Relaxed structures from a DFT study of self-trapped holes (a peroxide at charge +2) in amorphous InGaZnO4 of low density (5.53 g/cm³)

They can include metastable forms and reference structures, such as a clean host or a free molecule. Learned potentials proposed many of the starting structures, and made any amorphous part.

A periodic cell (24 Ga, 24 In, 96 O and 24 Zn atoms, charge +2), relaxed in r2SCAN:
168
Lattice="13.1285 0 0 0 13.1285 0 0 0 13.1285" pbc="T T T"
O 2.82 2.278 0.043
Ga 11.512 0.293 0.059
O 7.747 0.133 0.201
Zn 6.165 3.578 0.164
Zn 1.465 0.731 0.259
O 1.343 7.614 0.447
Zn 0.017 10.733 0.358
O 11.205 11.544 0.425
In 5.609 9.932 0.562
O 0.426 4.014 0.67
O 2.816 5.326 0.744
Ga 6.055 0.414 0.775
In 10.036 6.487 0.806
O 6.12 8.002 0.795
Zn 9.853 9.979 0.818
O 5.191 11.924 0.983
O 12.883 0.996 1.076
O 3.523 9.637 1.064
Zn 9.338 2.839 1.249
O 5.782 5.205 1.192
Zn 0.453 5.978 1.216
O 10.772 8.42 1.176
O 8.002 10.544 1.201
O 10.614 4.441 1.297
In 3.197 11.671 1.514
Ga 2.046 8.721 1.72
Zn 3.91 1.948 1.816
O 2.582 0.491 2
Zn 13.01 2.574 2.005
Ga 4.112 5.157 2.056
O 0.539 9.884 2.065
O 5.735 1.246 2.382
O 8.715 6.342 2.393
Zn 12.206 8.592 2.406
In 6.629 6.878 2.481
O 12.88 6.743 2.789
O 3.795 3.549 2.884
O 9.615 2.651 3.116
O 4.486 6.611 3.14
Zn 10.822 4.15 3.322
In 7.846 10.743 3.261
O 12.7 3.606 3.478
O 2.167 8.43 3.552
O 7.507 8.707 3.574
O 3.12 11.322 3.593
Zn 1.901 0.159 3.778
O 6.007 11.59 3.784
Ga 6.03 0.346 3.947
Zn 1.451 10.302 4.076
In 9.179 7.134 4.214
O 11.126 8.231 4.182
Ga 12.201 6.694 4.434
Ga 3.601 7.657 4.378
O 7.783 0.411 4.484
O 7.091 6.362 4.541
Ga 8.864 1.91 4.573
Ga 4.532 10.819 4.632
O 9.396 11.004 4.568
O 1.779 1.871 4.654
O 0.77 12.044 4.682
O 10.756 5.518 4.818
O 4.618 0.991 4.94
In 3.622 2.994 4.896
O 4.797 8.998 4.861
Ga 0.566 3.206 4.952
Ga 6.92 4.8 5.394
Zn 10.293 9.555 5.388
O 7.97 3.246 5.49
O 1.927 4.368 5.453
In 6.741 8.569 5.558
O 5.196 4.271 5.691
Zn 9.072 12.487 5.729
O 10.001 1.064 5.78
O 0.03 6.685 6.033
O 3.206 6.883 6.047
O 8.832 8.158 6.045
O 1.644 9.592 6.032
O 12.441 3.264 6.305
O 4.446 11.546 6.306
Ga 1.709 5.86 6.435
Ga 1.064 12.307 6.453
Ga 4.213 0.332 6.639
O 7.042 10.46 6.606
Zn 0.102 8.655 6.652
O 11.555 9.71 6.817
In 11.331 4.97 6.891
In 11.509 1.556 7.075
O 3.862 2.41 7.074
O 7.665 5.207 7.076
O 1.623 10.6 7.13
O 2.423 0.185 7.159
O 12.617 12.88 7.198
Ga 8.211 3.456 7.394
Ga 5.122 3.711 7.461
O 6.292 7.767 7.462
O 10.002 3.42 7.699
Ga 5.745 11.368 7.694
Zn 11.389 11.545 7.74
O 9.395 11.864 7.686
In 4.42 7.054 7.797
Zn 2.254 1.949 7.907
O 10.551 6.686 7.876
In 8.298 7.002 7.853
Ga 8.335 10.316 7.919
O 5.494 0.092 7.976
O 6.63 2.876 8.104
O 1.571 5.716 8.301
O 4.558 5.105 8.515
In 11.137 8.642 8.621
Zn 2.94 10.18 8.59
O 0.179 8.495 8.665
O 0.792 2.44 8.818
O 3.051 8.204 8.822
O 9.01 8.867 8.83
O 11.947 4.796 8.993
O 11.288 1.206 9.119
O 4.742 10.605 9.103
Ga 1.495 7.332 9.24
O 7.206 11.069 9.183
Zn 5.926 1.542 9.309
O 11.597 10.594 9.445
Zn 8.46 12.634 9.394
In 10.68 3.054 9.784
In 0.723 4.296 9.751
Ga 10.663 5.966 9.758
O 8.755 6.132 9.755
Zn 0.283 10.036 10.026
O 1.872 11.005 10.024
Zn 5.997 9.49 10.063
O 4.393 2.497 10.216
In 13.094 1.117 10.266
O 8.673 2.783 10.255
O 6.999 0.408 10.431
In 4.311 4.617 10.53
Zn 5.572 12.113 10.519
O 11.07 7.608 10.575
O 6.724 7.939 10.739
O 0.92 6.903 10.933
In 8.781 8.019 11.015
O 12.565 3.038 11.084
O 9.38 12.53 11.121
O 2.256 4.354 11.167
O 10.412 4.708 11.199
O 1.786 0.808 11.267
In 8.275 4.621 11.319
In 11.015 11.15 11.349
Ga 2.333 12.147 11.329
O 4.132 6.554 11.392
O 6.182 4.708 11.544
O 4.065 12.809 11.465
O 12.312 12.838 11.583
Ga 3.834 1.537 11.69
In 8.486 1.394 11.816
O 6.177 10.62 11.774
Ga 12.589 7.689 11.868
O 12.706 9.565 11.877
O 9.384 9.83 11.918
In 6.02 6.7 12.323
Zn 2.525 6.803 12.3
In 8.002 11.438 12.337
O 8.46 6.502 12.506
In 11.729 4.047 12.701
O 5.32 1.829 12.929
O 10.381 1.733 12.971
O 8.045 3.195 13.011
Ga 2.069 3.918 12.952
O 12.036 6.291 12.95
O 1.691 11.792 13.077

A periodic cell (24 Ga, 24 In, 96 O and 24 Zn atoms, charge +2), relaxed in HSE06:
168
Lattice="13.1285 0 0 0 13.1285 0 0 0 13.1285" pbc="T T T"
O 2.782 2.281 0.023
Ga 11.512 0.278 0.069
O 7.71 0.119 0.171
Zn 6.188 3.583 0.172
Zn 1.461 0.72 0.263
Zn 0.03 10.723 0.356
O 11.226 11.531 0.416
O 1.374 7.598 0.466
In 5.564 9.914 0.529
O 0.429 4.047 0.654
O 2.848 5.307 0.737
Ga 6.047 0.395 0.794
In 10.023 6.493 0.816
O 6.12 8.007 0.794
Zn 9.886 9.982 0.814
O 3.508 9.646 1.042
O 5.192 11.898 0.99
O 12.877 1.003 1.071
Zn 9.367 2.822 1.231
O 5.797 5.211 1.206
Zn 0.461 5.999 1.231
O 10.762 8.405 1.197
O 8.049 10.555 1.216
O 10.626 4.447 1.266
In 3.204 11.673 1.518
Ga 2.052 8.722 1.725
Zn 3.93 1.951 1.8
O 2.599 0.487 1.993
Zn 13.006 2.604 1.967
Ga 4.128 5.151 2.059
O 0.539 9.867 2.064
O 5.748 1.215 2.401
O 8.713 6.355 2.397
Zn 12.204 8.575 2.413
In 6.629 6.878 2.481
O 12.88 6.736 2.812
O 3.818 3.544 2.889
O 9.59 2.675 3.116
O 4.493 6.608 3.14
Zn 10.821 4.147 3.316
In 7.845 10.715 3.256
O 12.688 3.586 3.477
O 2.19 8.432 3.546
O 7.494 8.696 3.586
O 3.145 11.303 3.581
Zn 1.893 0.185 3.765
O 6.035 11.589 3.802
Ga 6.043 0.344 3.97
Zn 1.476 10.307 4.075
In 9.166 7.122 4.221
O 11.104 8.213 4.187
Ga 12.186 6.69 4.446
Ga 3.613 7.656 4.376
O 7.783 0.438 4.519
O 7.094 6.345 4.528
Ga 8.868 1.924 4.579
Ga 4.553 10.816 4.628
O 9.38 10.997 4.565
O 1.782 1.89 4.651
O 0.791 12.052 4.669
O 10.754 5.511 4.831
In 3.621 2.994 4.897
Ga 0.561 3.213 4.948
O 4.804 8.996 4.866
O 4.631 1 4.953
O 1.918 4.373 5.449
Ga 6.912 4.799 5.395
Zn 10.28 9.546 5.382
O 7.969 3.254 5.496
In 6.738 8.563 5.566
O 5.193 4.266 5.695
Zn 9.079 12.498 5.714
O 10.021 1.075 5.768
O 0.038 6.699 6.022
O 3.208 6.877 6.041
O 8.818 8.141 6.041
O 1.617 9.611 6.044
O 12.439 3.259 6.308
O 4.462 11.553 6.294
Ga 1.703 5.865 6.425
Ga 1.06 12.303 6.442
Ga 4.213 0.328 6.635
O 7.027 10.435 6.626
Zn 0.087 8.651 6.658
O 11.535 9.699 6.823
In 11.309 4.95 6.895
O 2.421 0.181 7.135
In 11.521 1.546 7.062
O 3.856 2.419 7.076
O 7.662 5.215 7.07
O 1.633 10.602 7.108
O 12.603 12.866 7.168
Ga 8.201 3.47 7.39
O 6.281 7.738 7.45
Ga 5.111 3.716 7.462
O 9.985 3.431 7.707
Ga 5.735 11.364 7.696
Zn 11.38 11.535 7.742
O 9.384 11.861 7.681
In 4.412 7.042 7.785
Zn 2.253 1.924 7.905
O 10.549 6.679 7.871
In 8.293 7.001 7.851
Ga 8.33 10.318 7.922
O 5.475 0.086 7.985
O 6.624 2.893 8.105
O 1.554 5.721 8.291
O 4.55 5.106 8.521
In 11.127 8.641 8.619
Zn 2.936 10.167 8.604
O 0.169 8.497 8.667
O 0.819 2.436 8.85
O 3.049 8.185 8.807
O 9.007 8.863 8.818
O 11.947 4.795 8.987
O 11.32 1.241 9.103
O 4.744 10.599 9.102
Ga 1.486 7.333 9.228
O 7.201 11.066 9.182
Zn 5.921 1.554 9.304
Zn 8.442 12.625 9.402
O 11.587 10.588 9.451
In 0.727 4.29 9.73
Ga 10.653 5.968 9.736
In 10.681 3.062 9.776
O 8.749 6.139 9.751
Zn 0.275 10.037 10.029
O 1.878 10.986 10.045
Zn 6.014 9.505 10.073
In 13.085 1.143 10.294
O 4.409 2.517 10.26
O 8.697 2.777 10.279
O 6.994 0.423 10.425
In 4.322 4.63 10.537
Zn 5.572 12.125 10.525
O 11.068 7.604 10.555
O 6.739 7.958 10.77
O 0.929 6.939 10.931
In 8.789 8.012 11.016
O 12.555 3.065 11.089
O 9.359 12.504 11.125
O 2.25 4.387 11.154
O 10.41 4.719 11.176
O 1.769 0.79 11.26
In 8.283 4.613 11.323
In 11.006 11.156 11.345
Ga 2.333 12.147 11.331
O 4.155 6.551 11.405
O 4.059 12.823 11.466
O 6.197 4.721 11.55
O 12.282 12.85 11.572
Ga 3.832 1.544 11.71
In 8.49 1.378 11.819
Ga 12.581 7.697 11.84
O 6.179 10.631 11.783
O 12.698 9.562 11.875
O 9.39 9.822 11.914
In 6.035 6.702 12.325
Zn 2.533 6.803 12.292
In 8.008 11.417 12.362
O 8.481 6.497 12.498
In 11.756 4.144 12.67
Ga 2.071 3.931 12.936
O 12.033 6.323 12.944
O 10.335 1.662 12.995
O 5.273 1.835 13.005
O 8.051 3.185 13
O 1.703 11.791 13.081

A periodic cell (24 Ga, 24 In, 96 O and 24 Zn atoms, charge +1, net moment 1 μB), relaxed in r2SCAN:
168
Lattice="13.1285 0 0 0 13.1285 0 0 0 13.1285" pbc="T T T"
Ga 11.523 0.294 0.061
O 2.828 2.268 0.09
O 7.735 0.13 0.2
Zn 6.187 3.578 0.165
Zn 1.477 0.725 0.303
Zn 0.016 10.726 0.333
O 1.341 7.57 0.424
O 11.211 11.547 0.422
In 5.603 9.93 0.546
O 0.436 4.031 0.694
Ga 6.04 0.411 0.765
O 2.876 5.322 0.766
In 10.05 6.511 0.8
O 6.105 8.003 0.788
Zn 9.837 9.991 0.81
O 3.516 9.628 1.027
O 5.185 11.915 1.006
O 12.885 0.996 1.093
O 10.814 8.451 1.071
O 5.828 5.209 1.195
O 7.995 10.551 1.193
Zn 9.371 2.872 1.276
O 10.634 4.469 1.3
Zn 0.407 5.99 1.257
In 3.195 11.645 1.557
Ga 2.056 8.688 1.671
Zn 3.89 1.927 1.867
Zn 13.008 2.572 2.024
O 0.545 9.848 2.022
O 2.581 0.458 2.052
Ga 4.169 5.145 2.068
O 5.722 1.232 2.379
O 8.728 6.417 2.374
Zn 12.164 8.58 2.399
In 6.659 6.91 2.484
O 12.779 6.735 2.805
O 3.845 3.545 2.902
O 9.676 2.71 3.142
O 4.55 6.577 3.182
Zn 10.895 4.25 3.348
In 7.799 10.745 3.254
O 12.746 3.617 3.487
O 2.246 8.355 3.487
O 7.396 8.734 3.568
O 3.039 11.211 3.614
Zn 1.854 0.118 3.828
O 5.958 11.59 3.805
Ga 6.036 0.344 3.947
Zn 1.241 10.276 3.959
O 11.006 8.27 4.129
In 9.22 7.042 4.266
O 7.8 0.427 4.438
Ga 3.63 7.607 4.398
O 7.135 6.343 4.538
Ga 12.338 6.943 4.55
O 1.811 1.869 4.59
Ga 8.898 1.923 4.56
O 9.342 11.019 4.564
Ga 4.481 10.803 4.657
O 0.756 11.999 4.748
O 10.765 5.595 4.81
In 3.658 2.975 4.911
O 0.295 8.725 4.888
O 4.653 1 4.962
Ga 0.608 3.199 4.96
O 4.75 8.987 4.95
Ga 6.941 4.791 5.395
Zn 10.27 9.577 5.371
O 7.975 3.229 5.494
O 2.016 4.281 5.533
In 6.738 8.578 5.567
O 5.214 4.285 5.702
Zn 9.049 12.498 5.728
O 9.997 1.057 5.788
O 8.816 8.171 6.043
O 13.074 6.239 6.093
O 3.136 6.904 6.071
O 12.479 3.2 6.299
O 4.445 11.567 6.316
Ga 1.7 5.785 6.482
Ga 1.11 12.23 6.544
O 7.042 10.465 6.627
Ga 4.23 0.352 6.662
Zn 0.315 9.28 6.733
In 11.431 4.989 6.84
O 11.503 9.825 6.821
O 2.432 0.238 7.13
In 11.527 1.54 7.068
O 3.913 2.406 7.105
O 7.677 5.2 7.078
O 1.607 10.582 7.182
O 12.643 12.883 7.231
Ga 8.251 3.459 7.392
Ga 5.163 3.722 7.47
O 6.285 7.748 7.457
O 10.041 3.431 7.686
Ga 5.741 11.366 7.702
O 9.361 11.907 7.707
In 8.309 7.003 7.841
In 4.402 7.058 7.806
Zn 11.354 11.614 7.787
Zn 2.267 1.988 7.896
O 10.548 6.683 7.865
Ga 8.339 10.328 7.94
O 5.508 0.09 8.002
O 6.668 2.876 8.114
O 1.652 5.705 8.358
O 4.597 5.11 8.526
O 0.191 8.524 8.615
In 11.166 8.629 8.55
Zn 2.912 10.242 8.555
O 3.061 8.231 8.828
O 9.031 8.874 8.822
O 0.85 2.476 8.875
O 11.976 4.808 8.993
O 11.319 1.221 9.127
O 4.729 10.617 9.108
Ga 1.498 7.36 9.21
O 7.204 11.063 9.209
Zn 5.934 1.561 9.324
O 11.599 10.589 9.445
Zn 8.441 12.657 9.4
Ga 10.674 5.974 9.726
O 8.758 6.135 9.747
In 10.706 3.075 9.765
In 0.739 4.335 9.798
Zn 0.292 10.058 10.009
Zn 5.976 9.491 10.065
O 1.911 10.96 10.121
O 4.392 2.503 10.233
In 13.121 1.134 10.278
O 8.702 2.78 10.266
O 6.997 0.419 10.449
In 4.321 4.62 10.537
O 11.079 7.62 10.546
Zn 5.557 12.121 10.5
O 6.734 7.954 10.74
O 0.904 6.907 10.898
In 8.8 8.027 10.99
O 12.579 3.048 11.105
O 9.386 12.543 11.121
O 2.272 4.383 11.228
O 10.428 4.722 11.185
O 1.803 0.811 11.304
In 8.298 4.626 11.318
In 11.017 11.152 11.343
O 4.15 6.557 11.389
Ga 2.348 12.145 11.378
O 6.202 4.705 11.543
O 4.079 12.815 11.497
O 12.321 12.845 11.582
Ga 3.83 1.543 11.708
In 8.507 1.402 11.835
Ga 12.58 7.695 11.85
O 6.161 10.631 11.77
O 12.71 9.568 11.865
O 9.373 9.845 11.904
In 6.043 6.699 12.319
Zn 2.515 6.754 12.269
In 7.992 11.446 12.316
O 8.471 6.514 12.494
In 11.742 4.071 12.703
O 5.337 1.837 12.916
O 12.041 6.293 12.934
O 10.386 1.728 12.998
O 8.073 3.206 13.027
Ga 2.092 3.92 13.01
O 1.692 11.8 13.12

A periodic cell (24 Ga, 24 In, 96 O and 24 Zn atoms, charge +1, net moment 1 μB), relaxed in HSE06:
168
Lattice="13.1285 0 0 0 13.1285 0 0 0 13.1285" pbc="T T T"
Ga 11.523 0.282 0.072
O 2.788 2.272 0.062
O 7.708 0.121 0.172
Zn 6.208 3.586 0.171
Zn 1.473 0.714 0.305
Zn 0.031 10.714 0.334
O 11.232 11.538 0.416
O 1.389 7.555 0.458
In 5.569 9.915 0.519
O 0.44 4.064 0.675
Ga 6.04 0.396 0.785
O 2.913 5.298 0.751
In 10.036 6.52 0.814
O 6.11 8.008 0.785
Zn 9.874 9.997 0.812
O 3.512 9.643 1.01
O 5.195 11.893 1.01
O 12.881 1.006 1.086
O 10.8 8.436 1.118
O 5.843 5.213 1.212
O 8.04 10.562 1.211
Zn 9.396 2.855 1.254
O 10.643 4.474 1.268
Zn 0.419 6.015 1.263
In 3.21 11.654 1.551
Ga 2.079 8.69 1.69
Zn 3.917 1.934 1.838
O 2.603 0.459 2.037
Zn 13.012 2.606 1.984
O 0.55 9.835 2.021
Ga 4.182 5.138 2.072
O 5.741 1.205 2.398
O 8.721 6.427 2.38
Zn 12.173 8.562 2.418
In 6.654 6.91 2.485
O 12.785 6.72 2.825
O 3.865 3.538 2.904
O 9.648 2.722 3.137
O 4.547 6.578 3.178
Zn 10.886 4.231 3.342
In 7.799 10.715 3.252
O 12.732 3.594 3.488
O 2.258 8.388 3.499
O 7.375 8.723 3.582
O 3.074 11.22 3.596
Zn 1.87 0.134 3.816
O 5.988 11.588 3.824
Zn 1.271 10.286 3.935
Ga 6.05 0.341 3.97
O 10.992 8.238 4.149
In 9.202 7.027 4.271
Ga 3.633 7.617 4.388
O 7.8 0.45 4.477
O 7.134 6.322 4.522
Ga 12.288 6.891 4.549
O 1.815 1.879 4.587
Ga 8.9 1.936 4.568
O 9.329 11.009 4.561
Ga 4.5 10.803 4.652
O 0.785 11.998 4.733
O 10.748 5.576 4.816
In 3.657 2.972 4.907
O 0.252 8.74 4.898
O 4.666 1.008 4.974
Ga 0.605 3.199 4.954
O 4.754 8.989 4.956
Ga 6.932 4.788 5.397
Zn 10.257 9.562 5.371
O 7.98 3.241 5.502
O 2.01 4.277 5.527
In 6.731 8.575 5.577
O 5.212 4.273 5.704
Zn 9.058 12.505 5.713
O 10.018 1.067 5.775
O 8.797 8.15 6.04
O 13.065 6.224 6.08
O 3.131 6.896 6.057
O 12.482 3.194 6.303
O 4.455 11.572 6.307
Ga 1.692 5.781 6.468
Ga 1.105 12.226 6.531
O 7.025 10.441 6.65
Ga 4.23 0.349 6.659
In 11.432 4.98 6.849
Zn 0.296 9.302 6.766
O 11.476 9.818 6.835
O 2.429 0.235 7.103
In 11.54 1.53 7.054
O 3.908 2.41 7.108
O 7.67 5.211 7.074
O 1.603 10.589 7.187
O 12.625 12.868 7.195
Ga 8.247 3.477 7.39
O 6.27 7.72 7.444
Ga 5.153 3.724 7.472
O 10.032 3.453 7.693
Ga 5.727 11.362 7.706
O 9.346 11.908 7.705
In 4.39 7.045 7.786
In 8.3 7.003 7.842
Zn 11.341 11.607 7.791
Zn 2.262 1.964 7.891
O 10.545 6.681 7.864
Ga 8.331 10.333 7.946
O 5.491 0.085 8.009
O 6.666 2.895 8.115
O 1.627 5.709 8.344
O 4.583 5.111 8.528
O 0.175 8.521 8.627
In 11.151 8.631 8.552
Zn 2.905 10.229 8.571
O 3.054 8.211 8.806
O 9.022 8.872 8.813
O 0.875 2.469 8.904
O 11.979 4.812 8.992
O 11.352 1.254 9.109
O 4.728 10.612 9.108
Ga 1.489 7.358 9.202
O 7.197 11.065 9.211
Zn 5.931 1.573 9.316
Zn 8.423 12.652 9.408
O 11.59 10.587 9.456
Ga 10.661 5.978 9.707
O 8.751 6.142 9.745
In 10.709 3.083 9.755
In 0.745 4.325 9.775
Zn 0.283 10.058 10.021
Zn 5.991 9.506 10.076
O 1.914 10.939 10.142
In 13.111 1.159 10.307
O 4.412 2.525 10.276
O 8.728 2.777 10.288
O 6.992 0.437 10.443
In 4.334 4.636 10.542
O 11.074 7.617 10.529
Zn 5.562 12.133 10.51
O 6.75 7.973 10.77
O 0.919 6.948 10.903
In 8.806 8.024 10.993
O 12.57 3.074 11.109
O 9.364 12.518 11.125
O 2.267 4.415 11.208
O 10.428 4.733 11.164
O 1.786 0.792 11.291
In 8.306 4.621 11.322
In 11.008 11.161 11.343
O 4.174 6.557 11.398
Ga 2.349 12.145 11.376
O 6.217 4.721 11.548
O 4.074 12.829 11.496
O 12.291 12.859 11.574
Ga 3.831 1.549 11.726
In 8.511 1.388 11.835
Ga 12.569 7.703 11.816
O 6.17 10.642 11.782
O 12.699 9.565 11.868
O 9.383 9.838 11.906
In 6.058 6.704 12.32
Zn 2.531 6.762 12.265
In 8.001 11.426 12.346
O 8.495 6.512 12.486
In 11.767 4.163 12.672
O 12.039 6.331 12.93
O 10.342 1.662 13.022
O 5.288 1.845 12.999
O 8.077 3.197 13.011
Ga 2.094 3.934 12.986
O 1.704 11.8 13.121
